Computed properties of NaInOS (Pmm2)

NaInOS was derived from TlInOS (Pmm2; itself a randomly generated crystal) by replacing Tl by Na.

We optimised the atoms and lattice with plane-wave PBE in Quantum ESPRESSO, keeping the symmetry. We then ran r2SCAN (VASP) and LDA (GPAW) on the result. For comparison we relaxed it with the machine-learned potential MACE-MPA-0.

Computing times, on virtual CPUs of a shared server
Method | k-points | One run
PBE (Quantum ESPRESSO) | 10×9×5 | 2.1 min on 4 CPUs
LDA (GPAW) | 10×9×5 | not given
r2SCAN (VASP) | 10×9×5 | not given
MACE-MPA-0 | n/a | under 1 s on 1 CPU
One run is the wall time to compute the 4-atom cell from scratch, at fixed geometry with those k-points, plus any analysis of its bands, orbitals and charges, which differs between methods.

The formation energy's elemental references include the S8 molecule.

The crystal is orthorhombic (Pmm2). Its primitive cell in JSON:
{"lattice_angstrom": [[3.5987, 0.0, 0.0], [0.0, 3.9537, 0.0], [0.0, 0.0, 5.9864]], "species": ["O", "S", "In", "Na"], "fractional": [[0.5, 0.0, 0.778], [0.0, 0.5, 0.2171], [0.0, 0.0, 0.9715], [0.5, 0.5, 0.5633]]}

Na has 2 O at 2.36 and 2 S at 2.74 Å; In has 2 O at 2.14 and 2 S at 2.46 Å.

Band gap (eV): PBE gives 0.17, r2SCAN gives 0.52, LDA gives 0.00
Formation energy (eV/atom): PBE gives −1.106, MACE-MPA-0 gives −1.168
Volume per atom (Å³): PBE gives 21.29, MACE-MPA-0 gives 21.33
Bulk modulus (GPa): MACE-MPA-0 gives 46

Local-orbital PBE in the program CP2K has no result, as it failed a test of convergence.

At 0 K, MACE-MPA-0 finds no imaginary vibration in a supercell of 32 atoms.